Relaxed point defects in InGa4Sb5 (R3m)

Each is one defect in a periodic cell, named by the atoms that it adds and removes. Nearby atoms may have rearranged, and its site needn't be the most stable one. Unless it was free, the lattice is the bulk crystal's, which may come from another functional.

One interstitial Sb atom (Ga28In7Sb36, charge -1), relaxed in r2SCAN+rVV10:
71
Lattice="-8.7455 -7.5738 0 2.1864 -11.3607 0 0 -2.5246 17.9073" pbc="T T T"
In 0.059 -7.55 0.022
In -2.19 -3.71 0.022
In -6.533 -18.908 0.098
In -4.341 -15.13 0.111
In -2.195 -11.321 0.086
Sb -3.924 -8.831 2.096
Sb -5.687 -6.767 2.529
Sb -6.687 -11.104 2.823
Sb 0.131 -7.495 2.829
Sb -2.237 -3.953 2.826
Sb -4.45 -14.858 2.921
Sb -2.185 -11.487 2.921
Sb 1.768 -11.359 2.885
Ga -6.5 -16.402 3.657
Ga -4.538 -12.358 3.718
Ga -1.929 -8.865 3.687
Ga 0.038 -5.005 3.684
Ga -0.182 -12.872 3.757
Ga -6.944 -8.655 3.812
Ga -4.499 -4.886 3.799
Sb -6.579 -16.384 6.311
Sb -2.211 -8.795 6.314
Sb -0.036 -5.019 6.333
Sb -4.414 -12.567 6.35
Sb -0.04 -12.63 6.374
Sb -6.628 -8.822 6.396
Sb -4.414 -5.018 6.41
Ga -4.413 -17.672 7.205
Ga -6.578 -13.866 7.167
Ga -2.223 -13.864 7.226
Ga -4.385 -10.067 7.19
Ga -0.015 -10.082 7.155
Ga -2.198 -6.294 7.204
Ga -0.037 -2.531 7.247
Sb -4.415 -17.683 9.834
Sb -6.572 -13.852 9.808
Sb -4.398 -10.062 9.838
Sb -0.026 -10.074 9.807
Sb -2.232 -13.859 9.859
Sb -2.217 -6.294 9.854
Sb -0.053 -2.513 9.878
Ga -4.401 -15.178 10.649
Ga -6.597 -18.928 10.716
Ga -6.579 -11.344 10.692
Ga -2.194 -11.339 10.693
Ga -4.394 -7.562 10.717
Ga 0.014 -7.555 10.657
Ga -2.226 -3.785 10.722
Sb -4.399 -15.216 13.267
Sb -6.58 -11.33 13.331
Sb -2.205 -11.348 13.326
Sb 0.032 -7.54 13.29
Sb -6.59 -18.933 13.361
Sb -0.031 -15.136 13.365
Sb -4.408 -7.565 13.356
Ga -4.396 -12.707 14.019
Ga -2.15 -8.804 14.089
Ga -6.563 -16.424 14.226
Ga -2.195 -16.422 14.213
Ga -0.023 -12.621 14.226
Ga 0 -5.036 14.199
Ga -6.585 -8.827 14.263
Sb -4.327 -12.674 16.604
Sb -1.982 -8.679 16.69
Sb -2.211 -16.362 16.847
Sb 0.015 -4.988 16.841
Sb -6.501 -16.358 16.866
Sb 0.007 -12.606 16.866
Sb -6.502 -8.824 16.902
In -4.105 -10.1 17.536
In -6.498 -13.793 17.905

One interstitial Sb atom (Ga28In7Sb36, charge -3), loosely relaxed in r2SCAN+rVV10:
71
Lattice="-8.7455 -7.5738 0 2.1864 -11.3607 0 0 -2.5246 17.9073" pbc="T T T"
In -4.368 -13.651 1.083
Sb -4.827 -16.401 1.645
Sb -6.557 -11.297 2.733
Sb -4.566 -7.469 2.68
Sb -0.101 -7.509 2.748
Sb -2.145 -3.828 2.715
Sb 1.985 -11.562 2.761
Sb -2.132 -11.21 2.75
Ga -6.764 -16.568 3.442
Ga -4.287 -12.403 3.636
Ga -6.669 -8.803 3.634
Ga -2.326 -8.687 3.587
Ga 0.063 -5.013 3.621
Ga -0.144 -12.746 3.673
Ga -4.187 -5.075 3.767
Sb -4.196 -15.029 4.089
Sb -6.569 -16.459 6.165
Sb -0.029 -12.679 6.313
Sb -6.574 -8.859 6.292
Sb -2.18 -8.861 6.275
Sb 0.027 -5.083 6.279
Sb -4.343 -12.545 6.361
Sb -4.235 -5.164 6.433
Ga -4.356 -17.693 7.108
Ga -6.502 -13.943 7.088
Ga 0.019 -10.138 7.125
Ga 0.003 -2.577 7.142
Ga -2.184 -13.955 7.187
Ga -4.35 -10.065 7.222
Ga -2.06 -6.413 7.259
Sb -4.381 -17.69 9.764
Sb -6.554 -13.941 9.751
Sb -2.175 -13.92 9.83
Sb -4.365 -10.096 9.846
Sb -0.023 -10.138 9.777
Sb 0.016 -2.556 9.788
Sb -2.124 -6.349 9.869
Ga -6.559 -18.971 10.625
Ga -6.537 -11.429 10.628
Ga -4.358 -15.189 10.669
Ga -2.175 -11.405 10.702
Ga -4.354 -7.576 10.657
Ga 0.054 -7.645 10.702
Ga -2.155 -3.819 10.697
Sb -6.541 -18.993 13.246
Sb -4.365 -15.214 13.305
Sb -6.537 -11.469 13.261
Sb -2.172 -11.423 13.344
Sb 0.006 -7.654 13.327
Sb -4.374 -7.609 13.274
Sb -2.167 -3.826 13.336
Ga -6.542 -8.959 14.087
Ga -6.552 -16.485 14.185
Ga -2.153 -16.471 14.196
Ga -4.348 -12.714 14.203
Ga 0.055 -12.668 14.209
Ga -2.194 -8.897 14.183
Ga 0.028 -5.131 14.153
Sb -6.55 -8.443 16.656
Sb -6.303 -16.807 16.763
Sb -2.46 -16.746 16.794
Sb 0.022 -12.752 16.842
Sb -4.395 -12.687 16.832
Sb -2.149 -8.878 16.818
Sb 0.053 -5.078 16.776
In -4.518 -10.055 17.708
In -6.583 -14.184 17.756
In -2.185 -14.119 17.796
In 0.077 -10.164 17.839
In -8.524 -10.082 17.811
In -2.227 -6.268 17.774

One interstitial Sb atom (Ga28In7Sb36, charge +2, atomic moments summing to 0.5 μB), loosely relaxed in r2SCAN+rVV10:
71
Lattice="-8.7455 -7.5738 0 2.1864 -11.3607 0 0 -2.5246 17.9073" pbc="T T T"
In 2.147 -11.35 0.029
In -6.555 -11.348 0.031
In -2.321 -11.283 0.022
In -0.041 -7.697 0.042
In -4.283 -7.502 0.005
In -2.144 -3.776 0.019
In -4.388 -15.123 0.334
Sb -6.568 -18.932 2.821
Sb -6.567 -11.357 2.821
Sb -2.205 -11.351 2.811
Sb -4.387 -7.563 2.8
Sb -0.021 -7.572 2.829
Sb -2.193 -3.777 2.814
Sb -4.389 -15.145 3.075
Ga -6.618 -16.449 3.719
Ga -4.372 -12.569 3.725
Ga -0.006 -12.625 3.653
Ga -6.552 -8.84 3.651
Ga -2.194 -8.841 3.666
Ga -4.318 -5.08 3.707
Ga 0.002 -5.051 3.655
Sb -6.583 -16.41 6.34
Sb -0.016 -12.61 6.291
Sb -6.56 -8.821 6.286
Sb -2.199 -8.825 6.306
Sb -4.364 -5.04 6.333
Sb -0.007 -5.042 6.292
Sb -4.379 -12.594 6.355
Ga -4.364 -17.677 7.125
Ga -6.561 -13.889 7.129
Ga -2.173 -6.317 7.143
Ga 0.006 -2.519 7.097
Ga -2.177 -13.883 7.151
Ga -4.368 -10.073 7.16
Ga -0.012 -10.108 7.153
Sb 0.014 -2.51 9.742
Sb -4.37 -17.673 9.766
Sb -6.573 -13.903 9.765
Sb -2.177 -13.881 9.792
Sb -4.374 -10.101 9.798
Sb -0.015 -10.105 9.796
Sb -2.186 -6.301 9.775
Ga -6.541 -18.936 10.589
Ga -4.363 -15.16 10.578
Ga -6.555 -11.39 10.564
Ga -2.18 -11.377 10.634
Ga -4.362 -7.577 10.595
Ga -0.006 -7.587 10.599
Ga -2.148 -3.784 10.577
Sb -4.348 -15.148 13.243
Sb -6.546 -11.512 13.204
Sb -0.152 -7.545 13.241
Sb -2.031 -3.708 13.217
Sb -6.571 -18.923 13.265
Sb -2.189 -11.388 13.275
Sb -4.346 -7.587 13.267
Ga -1.976 -16.318 14.042
Ga -6.551 -9.036 14.029
Ga -6.702 -16.314 14.078
Ga -4.327 -12.663 14.14
Ga -0.001 -12.6 14.165
Ga -2.206 -8.907 14.169
Ga 0.026 -5.077 14.176
Sb -4.342 -17.665 15.252
Sb -6.635 -16.418 16.844
Sb -2.159 -16.368 16.804
Sb -0.065 -12.705 16.791
Sb -4.456 -12.542 16.762
Sb -6.566 -8.861 16.772
Sb -2.115 -8.799 16.787
Sb 0.02 -5.027 16.798

One interstitial Sb atom (Ga28In7Sb36, charge -2, atomic moments summing to 0.5 μB), relaxed in r2SCAN+rVV10:
71
Lattice="-8.7455 -7.5738 0 2.1864 -11.3607 0 0 -2.5246 17.9073" pbc="T T T"
In -4.324 -13.538 1.093
Sb -5.018 -16.212 1.565
Sb 2.054 -11.53 2.725
Sb -6.506 -11.313 2.745
Sb -2.131 -11.198 2.747
Sb -4.537 -7.469 2.703
Sb -0.133 -7.497 2.744
Sb -2.11 -3.797 2.725
Ga -6.81 -16.547 3.5
Ga -6.632 -8.808 3.643
Ga -2.324 -8.687 3.603
Ga 0.09 -5.011 3.629
Ga -0.093 -12.698 3.655
Ga -4.25 -12.39 3.765
Ga -4.156 -5.055 3.775
Sb -4.183 -15.036 4.055
Sb -6.569 -16.449 6.192
Sb -0.016 -12.658 6.301
Sb -6.568 -8.849 6.299
Sb -2.181 -8.849 6.276
Sb 0.034 -5.072 6.283
Sb -4.333 -12.539 6.434
Sb -4.229 -5.154 6.43
Ga -4.348 -17.687 7.111
Ga -6.51 -13.936 7.097
Ga 0.016 -10.129 7.128
Ga 0.005 -2.566 7.139
Ga -2.155 -13.953 7.192
Ga -4.35 -10.042 7.238
Ga -2.055 -6.4 7.255
Sb -4.387 -17.698 9.765
Sb -6.554 -13.947 9.752
Sb -2.173 -13.929 9.833
Sb -0.024 -10.14 9.774
Sb 0.004 -2.567 9.78
Sb -4.372 -10.098 9.859
Sb -2.134 -6.355 9.866
Ga -6.567 -18.986 10.611
Ga -6.548 -11.435 10.618
Ga -4.359 -15.199 10.663
Ga -2.175 -11.412 10.685
Ga 0.048 -7.65 10.688
Ga -4.362 -7.581 10.663
Ga -2.158 -3.834 10.702
Sb -6.554 -19.011 13.238
Sb -6.548 -11.466 13.25
Sb -4.374 -15.23 13.301
Sb -2.178 -11.433 13.327
Sb 0.001 -7.669 13.309
Sb -4.387 -7.622 13.282
Sb -2.177 -3.853 13.343
Ga -6.556 -8.961 14.092
Ga 0.029 -5.154 14.137
Ga -6.563 -16.506 14.165
Ga -2.171 -16.488 14.206
Ga -4.357 -12.721 14.161
Ga 0.039 -12.693 14.193
Ga -2.199 -8.909 14.17
Sb -6.259 -16.813 16.748
Sb -6.565 -8.542 16.674
Sb -2.496 -16.786 16.808
Sb -4.387 -12.683 16.794
Sb 0.028 -12.747 16.831
Sb -2.17 -8.896 16.81
Sb 0.043 -5.16 16.765
In -4.507 -10.076 17.744
In -6.545 -14.171 17.772
In -2.191 -14.105 17.781
In -8.553 -10.16 17.762
In 0.09 -10.139 17.829
In -2.253 -6.294 17.792

Sb in place of one In atom (Ga28In6Sb36, charge +1, atomic moments summing to 0.5 μB), relaxed in r2SCAN+rVV10:
70
Lattice="-8.7455 -7.5738 0 2.1864 -11.3607 0 0 -2.5246 17.9073" pbc="T T T"
In -4.434 -15.134 0.026
In -2.174 -11.428 0.023
In -6.492 -11.322 0.031
In -4.358 -7.572 0.025
In 0.005 -7.578 0.023
In -2.194 -3.774 0.036
Sb -4.384 -15.143 2.83
Sb -6.563 -11.355 2.833
Sb -2.195 -11.354 2.829
Sb -4.387 -7.557 2.83
Sb -0.01 -7.571 2.827
Sb -2.196 -3.775 2.839
Sb -6.562 -18.942 3.016
Ga -6.557 -16.386 3.713
Ga -4.365 -12.634 3.687
Ga -0.031 -12.644 3.728
Ga -6.518 -8.865 3.728
Ga -2.186 -8.84 3.673
Ga 0.005 -5.055 3.677
Ga -4.372 -5.049 3.69
Sb -6.568 -16.397 6.344
Sb -4.382 -12.616 6.328
Sb -2.198 -8.828 6.315
Sb -4.38 -5.035 6.33
Sb -0.004 -5.042 6.319
Sb -0.017 -12.622 6.359
Sb -6.562 -8.832 6.359
Ga -4.365 -17.673 7.169
Ga -6.555 -13.885 7.179
Ga -2.195 -13.887 7.193
Ga -4.36 -10.106 7.177
Ga -0.003 -10.099 7.166
Ga -2.181 -6.315 7.161
Ga 0.003 -2.535 7.176
Sb -4.377 -17.668 9.814
Sb -6.565 -13.881 9.823
Sb -2.197 -13.882 9.833
Sb -4.374 -10.094 9.817
Sb -0.008 -10.092 9.81
Sb -2.192 -6.31 9.806
Sb -0.008 -2.523 9.824
Ga -6.554 -18.939 10.651
Ga -4.369 -15.159 10.667
Ga -6.548 -11.367 10.654
Ga -2.18 -11.363 10.661
Ga -4.365 -7.582 10.654
Ga 0.003 -7.581 10.658
Ga -2.185 -3.802 10.656
Sb -6.563 -18.908 13.301
Sb -4.377 -15.143 13.318
Sb -6.546 -11.361 13.3
Sb -2.196 -11.344 13.309
Sb -4.362 -7.567 13.304
Sb -0.008 -7.568 13.311
Sb -2.208 -3.79 13.304
Ga 0.014 -12.631 14.092
Ga -6.554 -8.842 14.083
Ga 0.009 -5.036 14.096
Ga -6.552 -16.402 14.168
Ga -2.19 -16.426 14.165
Ga -4.352 -12.634 14.164
Ga -2.175 -8.842 14.172
Sb -0.053 -12.608 16.739
Sb -6.519 -8.803 16.732
Sb 0.011 -5.096 16.749
Sb -2.216 -16.457 16.806
Sb -6.595 -16.365 16.809
Sb -4.319 -12.601 16.806
Sb -2.181 -8.816 16.817
Sb -8.732 -10.098 17.88

Sb in place of one In atom (Ga64In15Sb81, charge +2), relaxed in r2SCAN+rVV10:
160
Lattice="-17.491 0 0 -8.7455 -15.1477 0 -8.7455 5.0492 17.9073" pbc="T T T"
In -15.325 -11.359 0.016
In -19.681 -11.343 0.019
In -10.928 -11.301 0.047
In -6.603 -11.302 0.044
In -17.488 -7.573 0.02
In -13.116 -7.567 0.009
In -8.754 -7.55 0.017
In -4.38 -7.575 0.008
In -10.91 -3.788 0.016
In -6.571 -3.8 0.016
In -2.233 -3.798 0.046
In -4.407 -0.053 0.047
In -13.08 -0.032 0.046
In -8.745 0 0.005
In -15.226 -3.784 0.052
Sb -19.677 -11.356 2.826
Sb -15.316 -11.357 2.822
Sb -24.04 -11.343 2.842
Sb -10.956 -11.347 2.843
Sb -21.865 -7.576 2.816
Sb -17.493 -7.581 2.826
Sb -13.121 -7.575 2.817
Sb -8.749 -7.566 2.824
Sb -19.683 -3.81 2.844
Sb -15.297 -3.813 2.848
Sb -10.927 -3.79 2.823
Sb -6.566 -3.791 2.822
Sb -13.096 0.009 2.844
Sb -8.747 0.001 2.814
Sb -4.397 0.007 2.844
Sb -17.494 0 2.877
Ga -26.242 -12.562 3.676
Ga -21.853 -12.609 3.698
Ga -17.495 -12.627 3.682
Ga -13.142 -12.612 3.698
Ga -24.053 -8.81 3.691
Ga -19.683 -8.832 3.687
Ga -15.303 -8.834 3.683
Ga -10.933 -8.813 3.691
Ga -21.885 -5.061 3.69
Ga -17.492 -5.068 3.698
Ga -13.094 -5.063 3.697
Ga -8.747 -5.047 3.699
Ga -19.733 -1.291 3.68
Ga -15.253 -1.292 3.674
Ga -10.911 -1.273 3.692
Ga -6.582 -1.275 3.69
Sb -26.24 -12.632 6.326
Sb -21.862 -12.615 6.338
Sb -17.496 -12.621 6.325
Sb -13.129 -12.618 6.337
Sb -24.049 -8.829 6.332
Sb -19.678 -8.833 6.328
Sb -15.308 -8.835 6.325
Sb -10.938 -8.831 6.332
Sb -21.867 -5.052 6.33
Sb -17.49 -5.051 6.338
Sb -13.116 -5.056 6.337
Sb -8.747 -5.047 6.347
Sb -19.672 -1.255 6.33
Sb -15.315 -1.252 6.324
Sb -10.929 -1.26 6.333
Sb -6.569 -1.26 6.331
Ga -26.239 -10.09 7.171
Ga -21.862 -10.089 7.183
Ga -17.493 -10.096 7.173
Ga -13.124 -10.09 7.183
Ga -24.052 -6.308 7.196
Ga -19.68 -6.311 7.182
Ga -15.302 -6.314 7.185
Ga -10.929 -6.311 7.2
Ga -21.873 -2.524 7.171
Ga -17.491 -2.527 7.182
Ga -13.115 -2.527 7.172
Ga -8.748 -2.523 7.199
Ga -19.688 1.27 7.183
Ga -15.299 1.271 7.185
Ga -10.93 1.265 7.184
Ga -6.57 1.264 7.183
Sb -26.234 -10.104 9.819
Sb -21.863 -10.098 9.827
Sb -17.49 -10.1 9.817
Sb -13.114 -10.101 9.827
Sb -24.048 -6.312 9.842
Sb -19.68 -6.31 9.826
Sb -15.301 -6.311 9.828
Sb -10.933 -6.316 9.846
Sb -21.861 -2.522 9.819
Sb -17.491 -2.526 9.825
Sb -13.123 -2.524 9.819
Sb -8.746 -2.523 9.846
Sb -19.675 1.261 9.826
Sb -15.303 1.261 9.827
Sb -10.931 1.258 9.827
Sb -6.557 1.259 9.827
Ga -28.417 -11.362 10.676
Ga -24.049 -11.361 10.675
Ga -19.674 -11.362 10.658
Ga -15.304 -11.36 10.657
Ga -26.233 -7.58 10.686
Ga -21.858 -7.576 10.686
Ga -17.49 -7.574 10.653
Ga -13.125 -7.58 10.687
Ga -24.045 -3.784 10.685
Ga -19.679 -3.784 10.674
Ga -15.304 -3.787 10.677
Ga -10.938 -3.786 10.682
Ga -21.859 0 10.676
Ga -17.49 -0.001 10.677
Ga -13.116 -0.002 10.677
Ga -8.744 0.009 10.687
Sb -28.408 -11.36 13.323
Sb -24.049 -11.363 13.323
Sb -19.69 -11.37 13.311
Sb -15.283 -11.372 13.308
Sb -26.233 -7.578 13.334
Sb -21.861 -7.575 13.343
Sb -17.491 -7.554 13.304
Sb -13.118 -7.575 13.345
Sb -24.046 -3.785 13.334
Sb -19.681 -3.779 13.32
Sb -15.302 -3.783 13.323
Sb -10.936 -3.788 13.331
Sb -21.857 -0.006 13.322
Sb -17.485 -0.002 13.321
Sb -13.116 -0.009 13.324
Sb -8.743 0 13.344
Ga -19.651 -8.847 14.128
Ga -15.328 -8.848 14.125
Ga -8.74 2.553 14.128
Ga -28.419 -8.841 14.186
Ga -24.048 -8.846 14.186
Ga -26.237 -5.049 14.177
Ga -21.856 -5.045 14.181
Ga -17.494 -5.03 14.165
Ga -13.125 -5.044 14.184
Ga -24.04 -1.258 14.185
Ga -19.667 -1.257 14.179
Ga -15.306 -1.261 14.181
Ga -10.935 -1.263 14.186
Ga -21.839 2.517 14.164
Ga -17.483 2.517 14.18
Ga -13.128 2.513 14.168
Sb -32.745 -8.8 16.81
Sb -28.427 -8.817 16.822
Sb -24.036 -8.831 16.822
Sb -19.733 -8.8 16.813
Sb -30.624 -5.063 16.819
Sb -21.88 -5.054 16.818
Sb -26.243 -5.04 16.811
Sb -17.51 -5.022 16.803
Sb -28.417 -1.263 16.822
Sb -19.682 -1.255 16.813
Sb -15.305 -1.266 16.815
Sb -24.058 -1.247 16.821
Sb -26.221 2.457 16.814
Sb -21.832 2.529 16.802
Sb -17.481 2.53 16.814
Sb -13.127 2.509 16.806
Sb -17.493 -10.102 17.883

Sb in place of one Ga atom (Ga63In16Sb81, charge +2), relaxed in r2SCAN+rVV10:
160
Lattice="-17.491 0 0 -8.7455 -15.1477 0 -8.7455 5.0492 17.9073" pbc="T T T"
In -21.866 -15.138 0.005
In -17.489 -15.134 0.011
In -13.117 -15.142 0.005
In -24.044 -11.366 0.005
In -19.672 -11.359 0.014
In -15.306 -11.361 0.011
In -10.938 -11.366 0.005
In -21.851 -7.582 0.01
In -17.49 -7.58 0.011
In -13.13 -7.582 0.011
In -8.746 -7.59 0.013
In -19.671 -3.792 0.005
In -15.314 -3.792 0.004
In -10.947 -3.777 0.013
In -6.546 -3.778 0.014
Sb -24.05 -11.361 2.814
Sb -19.675 -11.361 2.822
Sb -15.306 -11.362 2.818
Sb -10.934 -11.36 2.815
Sb -21.863 -7.576 2.818
Sb -17.493 -7.58 2.819
Sb -13.121 -7.576 2.818
Sb -8.747 -7.576 2.821
Sb -19.679 -3.79 2.815
Sb -15.306 -3.791 2.814
Sb -10.933 -3.788 2.82
Sb -6.558 -3.787 2.822
Sb -17.492 0 2.807
Sb -13.118 -0.001 2.815
Sb -8.747 0.001 2.819
Sb -4.375 -0.002 2.815
Ga -15.307 -1.263 3.649
Ga -26.237 -12.622 3.65
Ga -21.864 -12.623 3.661
Ga -17.49 -12.624 3.675
Ga -13.117 -12.625 3.661
Ga -24.049 -8.836 3.668
Ga -19.679 -8.837 3.677
Ga -15.305 -8.838 3.672
Ga -10.935 -8.835 3.67
Ga -21.863 -5.051 3.669
Ga -17.491 -5.052 3.66
Ga -13.119 -5.05 3.666
Ga -8.745 -5.05 3.672
Ga -19.677 -1.263 3.652
Ga -10.931 -1.261 3.668
Ga -6.561 -1.261 3.672
Sb -26.239 -12.601 6.302
Sb -21.854 -12.618 6.317
Sb -17.494 -12.622 6.323
Sb -13.132 -12.616 6.315
Sb -24.052 -8.83 6.316
Sb -19.681 -8.838 6.324
Sb -15.31 -8.839 6.32
Sb -10.938 -8.83 6.317
Sb -21.869 -5.053 6.317
Sb -17.491 -5.065 6.315
Sb -13.116 -5.056 6.315
Sb -8.747 -5.05 6.318
Sb -19.694 -1.273 6.306
Sb -15.287 -1.274 6.302
Sb -10.925 -1.264 6.317
Sb -6.566 -1.262 6.319
Ga -17.489 -2.519 7.097
Ga -19.671 1.261 7.095
Ga -15.315 1.258 7.094
Ga -26.24 -10.078 7.165
Ga -21.872 -10.092 7.174
Ga -17.495 -10.098 7.182
Ga -13.117 -10.091 7.172
Ga -24.056 -6.308 7.179
Ga -19.687 -6.312 7.175
Ga -15.296 -6.313 7.173
Ga -10.928 -6.309 7.179
Ga -21.88 -2.532 7.166
Ga -13.1 -2.535 7.162
Ga -8.744 -2.53 7.18
Ga -10.929 1.255 7.176
Ga -6.565 1.257 7.176
Sb -26.234 -10.078 9.811
Sb -21.852 -10.097 9.82
Sb -17.493 -10.103 9.827
Sb -13.134 -10.094 9.819
Sb -24.047 -6.315 9.822
Sb -19.677 -6.332 9.821
Sb -15.305 -6.331 9.819
Sb -10.927 -6.318 9.823
Sb -17.48 -2.716 9.763
Sb -21.877 -2.541 9.813
Sb -13.088 -2.545 9.81
Sb -8.739 -2.529 9.823
Sb -15.153 1.346 9.759
Sb -10.923 1.264 9.822
Sb -6.573 1.263 9.823
Sb -19.832 1.356 9.762
Ga -19.674 -11.363 10.693
Ga -15.311 -11.363 10.693
Ga -28.416 -11.281 10.72
Ga -24.055 -11.287 10.716
Ga -26.23 -7.559 10.693
Ga -21.872 -7.573 10.692
Ga -17.491 -7.583 10.695
Ga -13.107 -7.569 10.696
Ga -24.059 -3.8 10.693
Ga -19.741 -3.827 10.721
Ga -15.222 -3.825 10.726
Ga -10.905 -3.803 10.693
Ga -13.054 -0.052 10.717
Ga -21.927 -0.047 10.717
Sb -17.493 -0.011 10.688
Ga -8.747 -0.013 10.693
Sb -24.031 -11.351 13.349
Sb -19.67 -11.361 13.333
Sb -15.311 -11.361 13.333
Sb -26.232 -7.572 13.333
Sb -21.861 -7.58 13.332
Sb -17.489 -7.588 13.334
Sb -13.117 -7.579 13.336
Sb -24.051 -3.794 13.333
Sb -10.923 -3.793 13.334
Sb -21.881 0.007 13.35
Sb -8.743 -0.003 13.333
Sb -28.439 -11.349 13.352
Sb -19.677 -3.816 13.353
Sb -15.299 -3.817 13.358
Sb -13.095 0.005 13.35
Sb -17.491 -0.003 13.529
Ga -28.416 -8.817 14.2
Ga -24.05 -8.819 14.197
Ga -19.679 -8.839 14.191
Ga -15.3 -8.839 14.19
Ga -26.233 -5.052 14.198
Ga -21.88 -5.063 14.199
Ga -17.49 -5.076 14.205
Ga -13.093 -5.062 14.202
Ga -24.063 -1.277 14.196
Ga -19.746 -1.308 14.218
Ga -15.232 -1.307 14.217
Ga -10.912 -1.277 14.197
Ga -21.881 2.533 14.203
Ga -13.099 2.532 14.202
Ga -8.744 2.518 14.188
Ga -17.489 2.604 14.216
Sb -32.798 -8.836 16.82
Sb -28.421 -8.832 16.828
Sb -24.047 -8.834 16.825
Sb -19.676 -8.836 16.82
Sb -30.603 -5.053 16.829
Sb -26.233 -5.051 16.828
Sb -21.865 -5.051 16.826
Sb -17.49 -5.06 16.83
Sb -28.417 -1.265 16.826
Sb -24.051 -1.265 16.825
Sb -19.678 -1.262 16.845
Sb -15.303 -1.262 16.845
Sb -26.237 2.525 16.818
Sb -21.875 2.532 16.829
Sb -17.491 2.527 16.844
Sb -13.109 2.528 16.828
In -8.747 5.048 17.905
